Relaxed point defects in CoIr14Ga16 (Fm-3m)

Each is one defect in a periodic cell, named by the atoms that it adds and removes. Nearby atoms may have rearranged, and its site needn't be the most stable one. Unless it was free, the lattice is the bulk crystal's, which may come from another functional.

One Ir vacancy (Co2Ga32Ir27), relaxed in r2SCAN:
61
Lattice="-6.0033 -6.0033 0 6.0033 -6.0033 0 0 0 12.0066" pbc="T T T"
Ir -2.979 -9.014 0.015
Ir 2.979 -9.014 0.015
Ir -2.978 -6.017 0.024
Co 0 -6.002 0.003
Ir 2.978 -6.017 0.024
Ir 0 -3.025 0.001
Ga -4.566 -7.433 1.438
Ga 4.566 -7.433 1.438
Ga -1.369 -10.495 1.525
Ga 1.369 -10.495 1.525
Ga -1.492 -4.519 1.478
Ga 1.492 -4.519 1.478
Ga -1.415 -7.562 1.566
Ga 1.415 -7.562 1.566
Ir -2.998 -9.005 3.002
Ir 2.998 -9.005 3.002
Ir -3.002 -6.003 3.002
Ir 0 -5.968 2.958
Ir 3.002 -6.003 3.002
Ir 0 -3.002 3.002
Ir 0 -0.035 3.045
Ga -1.415 -10.448 4.438
Ga 1.415 -10.448 4.438
Ga -4.511 -7.487 4.525
Ga -1.369 -7.514 4.479
Ga 1.369 -7.514 4.479
Ga 4.511 -7.487 4.525
Ga -1.437 -4.574 4.565
Ga 1.437 -4.574 4.565
Ir -2.979 -8.996 5.989
Ir 0 -9.041 6.028
Ir 2.979 -8.996 5.989
Ir -3.025 -5.989 5.979
Ir 3.025 -5.989 5.979
Ir 0 -2.978 6.002
Co 0 -0.001 6
Ga -1.438 -7.43 7.421
Ga 1.438 -7.43 7.421
Ga -1.45 -4.555 7.437
Ga 1.45 -4.555 7.437
Ga -4.515 -7.482 7.476
Ga 4.515 -7.482 7.476
Ga -4.518 -4.529 7.482
Ga 4.518 -4.529 7.482
Ir 0 -9.005 9.005
Ir -3.002 -6.003 9.005
Ir 0 -5.999 9.019
Ir 3.002 -6.003 9.005
Ir -3.002 -3.002 9.005
Ir 0 -3.002 9.005
Ir 3.002 -3.002 9.005
Ir 0 -0.004 8.991
Ga -1.485 -7.478 10.527
Ga 1.485 -7.478 10.527
Ga -1.488 -4.525 10.534
Ga 1.488 -4.525 10.534
Ga -4.554 -7.452 10.572
Ga 4.554 -7.452 10.572
Ga -4.565 -4.577 10.589
Ga 4.565 -4.577 10.589
Ir 0 -8.969 11.982
